Relaxed structures: Au4Al with Zn on 6 of 16 Au sites

The cell and atoms relaxed within their starting symmetry. The learned potential PET-MAD chose the sites of any additives.

The crystal (Al4Au10Zn6), relaxed in r2SCAN:
{"group": "P2_1", "cell": {"a": 6.831, "b": 6.799, "c": 6.95, "beta": 91.51}, "sites": [["Al", "2a", 0.1673, 0.8042, 0.0879], ["Al", "2a", 0.3138, 0.2003, 0.5612], ["Au", "2a", 0.0299, 0.8784, 0.4381], ["Au", "2a", 0.1001, 0.0489, 0.817], ["Au", "2a", 0.2139, 0.4684, 0.9147], ["Au", "2a", 0.3344, 0.5217, 0.3474], ["Au", "2a", 0.4319, 0.9586, 0.3019], ["Zn", "2a", 0.1094, 0.2063, 0.2136], ["Zn", "2a", 0.3378, 0.7745, 0.6818], ["Zn", "2a", 0.4519, 0.1388, 0.9577]]}
